Relaxed surfaces of TmRuSi (P4/nmm)

Miller indices refer to the conventional cell with roughly a = 4.2 Å, c = 6.4 Å. A slab's termination, or an adsorbate's site, needn't be the most stable one. Unless it was free, the lattice is the bulk crystal's, which may come from another functional.

A (001) slab (4 Ru, 4 Si and 4 Tm atoms), relaxed in PBE:
12
Lattice="4.195 0 0 0 4.195 0 0 0 25.777" pbc="T T F"
Tm 1.049 1.049 7.738
Si 3.146 3.146 8.425
Ru 3.146 1.049 9.671
Ru 1.049 3.146 9.671
Si 1.049 1.049 10.947
Tm 3.146 3.146 11.753
Tm 1.049 1.049 14.024
Si 3.146 3.146 14.83
Ru 3.146 1.049 16.106
Ru 1.049 3.146 16.106
Si 1.049 1.049 17.352
Tm 3.146 3.146 18.039

A (001) slab with H added as an adsorbate (1 H, 8 Ru, 8 Si and 8 Tm atoms), relaxed in PBE with the first 14 atoms held:
25
Lattice="4.195 4.195 0 -4.195 4.195 0 0 0 25.777" pbc="T T F"
Tm 1.049 1.049 6.488
Tm 1.049 5.244 6.488
Si -1.049 3.146 7.175
Si 3.146 3.146 7.175
Ru -1.049 1.049 8.421
Ru -3.146 3.146 8.421
Ru 1.049 3.146 8.421
Ru -1.049 5.244 8.421
Si 1.049 1.049 9.697
Si 1.049 5.244 9.697
Tm -1.049 3.146 10.503
Tm 3.146 3.146 10.503
Tm 1.049 1.049 12.774
Tm 1.049 5.244 12.774
Si -1.049 3.171 13.583
Si -1.049 7.316 13.583
Ru -1.049 1.049 14.804
Ru -1.049 5.244 14.845
Ru -3.146 3.147 14.863
Ru 1.048 3.147 14.863
Si -3.083 5.244 16.04
Si 0.985 5.244 16.04
Tm -1.049 2.88 16.898
Tm 3.146 3.415 16.899
H -1.049 1.05 18.148

A (001) slab with H added as an adsorbate (1 H, 8 Ru, 8 Si and 8 Tm atoms), relaxed in PBE with the first 14 atoms held:
25
Lattice="4.195 4.195 0 -4.195 4.195 0 0 0 25.777" pbc="T T F"
Tm 1.049 1.049 6.488
Tm 1.049 5.244 6.488
Si -1.049 3.146 7.175
Si 3.146 3.146 7.175
Ru -1.049 1.049 8.421
Ru -3.146 3.146 8.421
Ru 1.049 3.146 8.421
Ru -1.049 5.244 8.421
Si 1.049 1.049 9.697
Si 1.049 5.244 9.697
Tm -1.049 3.146 10.503
Tm 3.146 3.146 10.503
Tm 1.049 1.049 12.774
Tm 1.049 5.244 12.774
Si -1.025 3.188 13.589
Si -1.035 7.303 13.588
Ru -1.051 1.05 14.792
Ru -3.13 3.147 14.871
Ru 1.065 3.145 14.891
Ru -1.038 5.245 14.955
Si 1.036 1.046 16.03
Si 1.081 5.248 16.152
Tm -1.007 3.068 16.808
Tm 3.204 3.235 16.811
H 0.549 0.997 17.62

A (001) slab with H added as an adsorbate (1 H, 8 Ru, 8 Si and 8 Tm atoms), relaxed in PBE with the first 14 atoms held:
25
Lattice="4.195 4.195 0 -4.195 4.195 0 0 0 25.777" pbc="T T F"
Tm 1.049 1.049 6.488
Tm 1.049 5.244 6.488
Si -1.049 3.146 7.175
Si 3.146 3.146 7.175
Ru -1.049 1.049 8.421
Ru -3.146 3.146 8.421
Ru 1.049 3.146 8.421
Ru -1.049 5.244 8.421
Si 1.049 1.049 9.697
Si 1.049 5.244 9.697
Tm -1.049 3.146 10.503
Tm 3.146 3.146 10.503
Tm 1.049 1.049 12.774
Tm 1.049 5.244 12.774
Si -1.049 3.146 13.587
Si 3.146 3.146 13.587
Ru 1.049 3.148 14.878
Ru -1.047 5.244 14.878
Ru 3.145 5.244 14.878
Ru 1.049 7.34 14.878
Si 1.049 1.049 16.04
Si 1.049 5.244 16.151
Tm -1.049 3.146 16.796
Tm 3.146 3.146 16.796
H 1.049 1.049 17.671
